Relaxed structures from a DFT study of SiBrI3 adsorbed on Si-terminated C54-TiSi2(111)

They can include metastable forms and reference structures, such as a clean host or a free molecule. Learned potentials proposed many of the starting structures, and made any amorphous part.

A slab (BrI3Si49Ti24), relaxed in rev-vdW-DF2 with the first 30 atoms held:
77
Lattice="11.8869 0 0 -3.2621 11.4608 0 0 0 25" pbc="T T F"
Si 0.07 2.651 6
Si 6.014 2.651 6
Si 2.945 6.471 6
Si 8.889 6.471 6
Si -0.123 10.292 6
Si 5.82 10.292 6
Si 3.042 1.896 6.934
Si 8.986 1.896 6.934
Si -0.026 5.716 6.934
Si 5.917 5.716 6.934
Si 2.849 9.536 6.934
Si 8.792 9.536 6.934
Ti 5.072 0.384 7.256
Ti 11.016 0.384 7.256
Ti 2.004 4.204 7.256
Ti 7.947 4.204 7.256
Ti -1.065 8.024 7.256
Ti 4.879 8.024 7.256
Ti -0.968 3.448 8.19
Ti 4.975 3.448 8.19
Ti 1.907 7.269 8.19
Ti 7.85 7.269 8.19
Ti -1.162 11.089 8.19
Ti 4.782 11.089 8.19
Si 1.062 1.936 8.512
Si 7.005 1.936 8.512
Si 3.937 5.757 8.512
Si 9.88 5.757 8.512
Si 0.868 9.577 8.512
Si 6.812 9.577 8.512
Si 3.979 1.227 9.453
Si 9.939 1.214 9.456
Si 0.927 5.032 9.456
Si 6.872 5.029 9.457
Si -2.142 8.851 9.454
Si 3.798 8.854 9.461
Si 2.92 3.463 9.739
Si 8.866 3.454 9.727
Si -0.154 7.269 9.726
Si 5.793 7.271 9.736
Si 2.701 11.107 9.738
Si 8.672 11.099 9.737
Si -0.048 2.7 10.543
Si 5.883 2.692 10.517
Si 2.821 6.517 10.547
Si 8.768 6.519 10.542
Si -0.242 10.353 10.503
Si 5.728 10.361 10.542
Ti 1.992 1.178 11.143
Ti 7.939 1.197 11.133
Ti -1.077 5.003 11.117
Ti 4.867 5 11.132
Ti 1.786 8.822 11.127
Ti 7.74 8.818 11.12
Ti 10.86 0.454 11.897
Ti 1.846 4.272 11.897
Ti 7.832 4.289 11.883
Ti -1.22 8.082 11.89
Ti 4.746 8.074 11.906
Ti 4.947 0.454 12.011
Si 3.654 10.364 12.164
Si 3.795 2.764 12.264
Si 9.755 2.757 12.271
Si 0.739 6.57 12.255
Si 6.693 6.565 12.264
Si -2.365 10.382 12.263
Si -0.047 10.221 12.836
Si 0.203 2.603 12.907
Si 6.124 2.726 12.855
Si 3.075 6.435 12.908
Si 9.031 6.43 12.908
Si 5.974 10.223 12.911
I 5.675 0.022 14.954
I 1.725 0.552 15.849
I 4.256 3.676 16.134
Si 4.007 1.248 16.465
Br 4.483 0.705 18.577

A slab (BrI3Si49Ti24), relaxed in rev-vdW-DF2 with the first 30 atoms held:
77
Lattice="11.8869 0 0 -3.2621 11.4608 0 0 0 25" pbc="T T F"
Si 0.07 2.651 6
Si 6.014 2.651 6
Si 2.945 6.471 6
Si 8.889 6.471 6
Si -0.123 10.292 6
Si 5.82 10.292 6
Si 3.042 1.896 6.934
Si 8.986 1.896 6.934
Si -0.026 5.716 6.934
Si 5.917 5.716 6.934
Si 2.849 9.536 6.934
Si 8.792 9.536 6.934
Ti 5.072 0.384 7.256
Ti 11.016 0.384 7.256
Ti 2.004 4.204 7.256
Ti 7.947 4.204 7.256
Ti -1.065 8.024 7.256
Ti 4.879 8.024 7.256
Ti -0.968 3.448 8.19
Ti 4.975 3.448 8.19
Ti 1.907 7.269 8.19
Ti 7.85 7.269 8.19
Ti -1.162 11.089 8.19
Ti 4.782 11.089 8.19
Si 1.062 1.936 8.512
Si 7.005 1.936 8.512
Si 3.937 5.757 8.512
Si 9.88 5.757 8.512
Si 0.868 9.577 8.512
Si 6.812 9.577 8.512
Si 3.999 1.211 9.458
Si 9.941 1.21 9.459
Si 0.929 5.031 9.457
Si 6.871 5.03 9.459
Si -2.14 8.852 9.457
Si 3.805 8.85 9.458
Si 2.921 3.453 9.737
Si 8.863 3.451 9.734
Si -0.146 7.271 9.734
Si 5.795 7.273 9.737
Si 2.727 11.091 9.736
Si 8.67 11.093 9.737
Si -0.048 2.702 10.542
Si 5.894 2.702 10.54
Si 2.825 6.521 10.539
Si 8.765 6.522 10.531
Si -0.245 10.347 10.534
Si 5.701 10.341 10.542
Ti 1.993 1.186 11.127
Ti 7.936 1.183 11.128
Ti -1.079 5.003 11.118
Ti 4.867 5.004 11.131
Ti 1.797 8.824 11.12
Ti 7.744 8.824 11.129
Ti 10.868 0.448 11.904
Ti 4.925 0.451 11.899
Ti 1.857 4.271 11.9
Ti 7.8 4.269 11.899
Ti -1.213 8.093 11.892
Ti 4.73 8.09 11.902
Si 3.806 2.752 12.265
Si 9.752 2.753 12.264
Si 0.733 6.573 12.259
Si 6.683 6.574 12.268
Si -2.325 10.396 12.263
Si 3.61 10.39 12.269
Si 0.201 2.607 12.904
Si 6.141 2.608 12.901
Si 3.065 6.435 12.9
Si 9.021 6.422 12.888
Si 0.013 10.242 12.896
Si 5.95 10.245 12.904
I -0.564 5.264 15.815
I 1.51 8.694 15.988
I 9.378 8.794 16.043
Si -0.52 7.535 16.759
Br -0.492 7.418 18.978

A slab (BrI3Si49Ti24), relaxed in rev-vdW-DF2 with the first 30 atoms held:
77
Lattice="11.8869 0 0 -3.2621 11.4608 0 0 0 25" pbc="T T F"
Si 0.07 2.651 6
Si 6.014 2.651 6
Si 2.945 6.471 6
Si 8.889 6.471 6
Si -0.123 10.292 6
Si 5.82 10.292 6
Si 3.042 1.896 6.934
Si 8.986 1.896 6.934
Si -0.026 5.716 6.934
Si 5.917 5.716 6.934
Si 2.849 9.536 6.934
Si 8.792 9.536 6.934
Ti 5.072 0.384 7.256
Ti 11.016 0.384 7.256
Ti 2.004 4.204 7.256
Ti 7.947 4.204 7.256
Ti -1.065 8.024 7.256
Ti 4.879 8.024 7.256
Ti -0.968 3.448 8.19
Ti 4.975 3.448 8.19
Ti 1.907 7.269 8.19
Ti 7.85 7.269 8.19
Ti -1.162 11.089 8.19
Ti 4.782 11.089 8.19
Si 1.062 1.936 8.512
Si 7.005 1.936 8.512
Si 3.937 5.757 8.512
Si 9.88 5.757 8.512
Si 0.868 9.577 8.512
Si 6.812 9.577 8.512
Si 3.989 1.216 9.459
Si 9.936 1.209 9.454
Si 0.914 5.045 9.455
Si 6.872 5.033 9.456
Si -2.141 8.852 9.457
Si 3.8 8.852 9.458
Si 2.899 3.47 9.734
Si 8.866 3.458 9.737
Si -0.148 7.281 9.741
Si 5.798 7.274 9.731
Si 2.725 11.095 9.74
Si 8.665 11.086 9.726
Si -0.061 2.704 10.508
Si 5.916 2.716 10.536
Si 2.828 6.517 10.53
Si 8.773 6.521 10.542
Si -0.244 10.339 10.539
Si 5.696 10.339 10.544
Ti 1.981 1.182 11.127
Ti 7.937 1.183 11.129
Ti -1.076 4.998 11.141
Ti 4.874 5.014 11.133
Ti 1.798 8.824 11.142
Ti 7.74 8.822 11.119
Ti 4.936 0.438 11.91
Ti 10.855 0.441 11.883
Ti 7.798 4.277 11.896
Ti -1.221 8.091 11.9
Ti 4.757 8.108 11.886
Ti 1.879 4.259 11.999
Si 3.855 2.729 12.154
Si -2.336 10.392 12.247
Si 9.728 2.744 12.277
Si 0.723 6.579 12.264
Si 6.679 6.574 12.273
Si 3.625 10.389 12.264
Si 0.16 2.581 12.844
Si 6.158 2.605 12.901
Si 9.014 6.429 12.904
Si 3.066 6.527 12.878
Si 5.963 10.248 12.91
Si -0.007 10.252 12.897
I 2.569 4.283 15.109
I 0.668 0.745 15.941
I 4.686 0.921 16.209
Si 2.589 2.171 16.547
Br 2.448 2.825 18.676

A slab (BrI3Si49Ti24), relaxed in rev-vdW-DF2 with the first 30 atoms held:
77
Lattice="11.8869 0 0 -3.2621 11.4608 0 0 0 25" pbc="T T F"
Si 0.07 2.651 6
Si 6.014 2.651 6
Si 2.945 6.471 6
Si 8.889 6.471 6
Si -0.123 10.292 6
Si 5.82 10.292 6
Si 3.042 1.896 6.934
Si 8.986 1.896 6.934
Si -0.026 5.716 6.934
Si 5.917 5.716 6.934
Si 2.849 9.536 6.934
Si 8.792 9.536 6.934
Ti 5.072 0.384 7.256
Ti 11.016 0.384 7.256
Ti 2.004 4.204 7.256
Ti 7.947 4.204 7.256
Ti -1.065 8.024 7.256
Ti 4.879 8.024 7.256
Ti -0.968 3.448 8.19
Ti 4.975 3.448 8.19
Ti 1.907 7.269 8.19
Ti 7.85 7.269 8.19
Ti -1.162 11.089 8.19
Ti 4.782 11.089 8.19
Si 1.062 1.936 8.512
Si 7.005 1.936 8.512
Si 3.937 5.757 8.512
Si 9.88 5.757 8.512
Si 0.868 9.577 8.512
Si 6.812 9.577 8.512
Si 3.995 1.209 9.456
Si 9.942 1.21 9.46
Si 0.928 5.031 9.459
Si 6.874 5.032 9.457
Si -2.14 8.851 9.459
Si 3.805 8.851 9.459
Si 2.921 3.453 9.734
Si 8.866 3.452 9.734
Si -0.148 7.273 9.736
Si 5.795 7.272 9.738
Si 2.727 11.092 9.734
Si 8.671 11.092 9.738
Si -0.049 2.701 10.539
Si 5.887 2.703 10.527
Si 2.825 6.525 10.542
Si 8.77 6.524 10.538
Si -0.244 10.342 10.538
Si 5.701 10.343 10.544
Ti 1.993 1.185 11.129
Ti 7.932 1.185 11.126
Ti -1.076 5.004 11.13
Ti 4.867 5.003 11.117
Ti 1.799 8.826 11.128
Ti 7.743 8.824 11.129
Ti 10.867 0.449 11.903
Ti 4.926 0.45 11.895
Ti 1.858 4.271 11.897
Ti 7.801 4.272 11.893
Ti -1.211 8.091 11.902
Ti 4.729 8.09 11.903
Si 9.746 2.75 12.265
Si 3.814 2.755 12.261
Si 0.744 6.572 12.262
Si 6.675 6.571 12.274
Si -2.33 10.394 12.27
Si 3.614 10.393 12.264
Si 0.196 2.611 12.899
Si 6.151 2.605 12.884
Si 3.082 6.42 12.905
Si 9.012 6.428 12.897
Si 5.947 10.249 12.907
Si 0.006 10.251 12.898
I 5.165 5.132 15.824
I 3.022 1.744 16.007
I 7.031 1.579 16.201
Si 5.035 2.888 16.824
Br 4.953 3.051 19.039

A slab (BrI3Si49Ti24), relaxed in rev-vdW-DF2 with the first 30 atoms held:
77
Lattice="11.8869 0 0 -3.2621 11.4608 0 0 0 25" pbc="T T F"
Si 0.07 2.651 6
Si 6.014 2.651 6
Si 2.945 6.471 6
Si 8.889 6.471 6
Si -0.123 10.292 6
Si 5.82 10.292 6
Si 3.042 1.896 6.934
Si 8.986 1.896 6.934
Si -0.026 5.716 6.934
Si 5.917 5.716 6.934
Si 2.849 9.536 6.934
Si 8.792 9.536 6.934
Ti 5.072 0.384 7.256
Ti 11.016 0.384 7.256
Ti 2.004 4.204 7.256
Ti 7.947 4.204 7.256
Ti -1.065 8.024 7.256
Ti 4.879 8.024 7.256
Ti -0.968 3.448 8.19
Ti 4.975 3.448 8.19
Ti 1.907 7.269 8.19
Ti 7.85 7.269 8.19
Ti -1.162 11.089 8.19
Ti 4.782 11.089 8.19
Si 1.062 1.936 8.512
Si 7.005 1.936 8.512
Si 3.937 5.757 8.512
Si 9.88 5.757 8.512
Si 0.868 9.577 8.512
Si 6.812 9.577 8.512
Si 3.998 1.212 9.456
Si 9.939 1.211 9.456
Si 0.923 5.036 9.458
Si 6.871 5.032 9.453
Si -2.154 8.861 9.457
Si 3.802 8.851 9.459
Si 2.917 3.453 9.738
Si 8.862 3.451 9.725
Si 5.797 7.277 9.734
Si 2.731 11.093 9.724
Si 8.669 11.1 9.741
Si -0.162 7.287 9.753
Si -0.051 2.697 10.547
Si 5.892 2.701 10.54
Si 2.836 6.531 10.543
Si 8.776 6.541 10.524
Si -0.254 10.335 10.508
Si 5.702 10.344 10.543
Ti 1.993 1.181 11.13
Ti 7.934 1.184 11.12
Ti -1.079 5.001 11.126
Ti 4.867 5.002 11.124
Ti 1.793 8.831 11.135
Ti 7.738 8.825 11.139
Ti 4.953 0.471 11.875
Ti 10.856 0.452 11.9
Ti 7.788 4.249 11.889
Ti 1.863 4.26 11.906
Ti 4.735 8.089 11.898
Ti -1.203 8.092 12.012
Si 0.77 6.558 12.206
Si 3.809 2.749 12.268
Si 9.756 2.749 12.251
Si 6.677 6.567 12.255
Si -2.345 10.41 12.268
Si 3.614 10.392 12.253
Si -0.009 10.353 12.841
Si 0.204 2.607 12.911
Si 6.145 2.604 12.906
Si 8.997 6.318 12.857
Si 3.091 6.416 12.906
Si 5.948 10.243 12.906
I -1.314 7.77 15.09
I 2.495 9.154 15.835
I 2.578 0.172 16.302
Si 0.14 9.317 16.538
Br -0.089 8.655 18.657
